Relaxed structures from a DFT study of a free-standing 0.98 nm diameter [110] nanowire of RuAl (Pm-3m); 24 atoms per repeat

They can include metastable forms, forms that only their symmetry keeps from distorting, and reference structures, such as a clean host or a free molecule. Many lattices were held, and may come from another functional.

A wire (12 Al and 12 Ru atoms), relaxed in PBEsol:
24
Lattice="4.2186 0 0 0 20.2 0 0 -10.1 17.4937" pbc="T F F"
Al 2.109 4.058 4.564
Al 0 6.042 4.564
Ru 0 3.867 5.802
Ru 2.109 6.233 5.802
Ru 2.109 2.003 6.095
Ru 0 8.097 6.096
Al 2.109 4.115 7.305
Al 0 5.985 7.305
Al 0 1.762 7.35
Al 2.109 8.338 7.35
Ru 2.109 1.956 8.747
Ru 0 3.982 8.747
Ru 2.109 6.118 8.747
Ru 0 8.144 8.747
Al 0 1.762 10.143
Al 2.109 8.338 10.143
Al 2.109 4.115 10.189
Al 0 5.985 10.189
Ru 2.109 2.003 11.398
Ru 0 8.097 11.398
Ru 0 3.867 11.692
Ru 2.109 6.233 11.692
Al 2.109 4.058 12.93
Al 0 6.042 12.93

A wire (12 Al and 12 Ru atoms), relaxed in r2SCAN:
24
Lattice="4.2186 0 0 0 20.2 0 0 -10.1 17.4937" pbc="T F F"
Al 2.109 4.051 4.563
Al 0 6.049 4.563
Ru 0 3.888 5.781
Ru 2.109 6.212 5.781
Ru 2.109 1.965 6.042
Ru 0 8.135 6.042
Al 0 1.833 7.344
Al 2.109 4.076 7.296
Al 0 6.024 7.296
Al 2.109 8.267 7.344
Ru 2.109 1.917 8.747
Ru 0 4.002 8.747
Ru 2.109 6.098 8.747
Ru 0 8.183 8.747
Al 0 1.833 10.15
Al 2.109 4.076 10.198
Al 0 6.024 10.198
Al 2.109 8.267 10.15
Ru 2.109 1.965 11.451
Ru 0 8.135 11.451
Ru 0 3.888 11.713
Ru 2.109 6.212 11.713
Al 2.109 4.051 12.931
Al 0 6.049 12.931

A wire (12 Al and 12 Ru atoms, net moment 6.6 μB), relaxed in r2SCAN:
24
Lattice="4.2186 0 0 0 20.2 0 0 -10.1 17.4937" pbc="T F F"
Al 2.109 4.05 4.55
Al 0 6.051 4.55
Ru 0 3.888 5.793
Ru 2.109 6.212 5.793
Ru 2.109 1.958 6.017
Ru 0 8.142 6.017
Al 0 1.824 7.342
Al 2.109 4.09 7.309
Al 0 6.011 7.309
Al 2.109 8.276 7.343
Ru 2.109 1.918 8.747
Ru 0 3.986 8.747
Ru 2.109 6.114 8.747
Ru 0 8.182 8.747
Al 0 1.824 10.151
Al 2.109 4.09 10.184
Al 0 6.01 10.185
Al 2.109 8.276 10.151
Ru 2.109 1.958 11.477
Ru 0 8.142 11.477
Ru 0 3.888 11.701
Ru 2.109 6.212 11.701
Al 2.109 4.049 12.943
Al 0 6.05 12.943
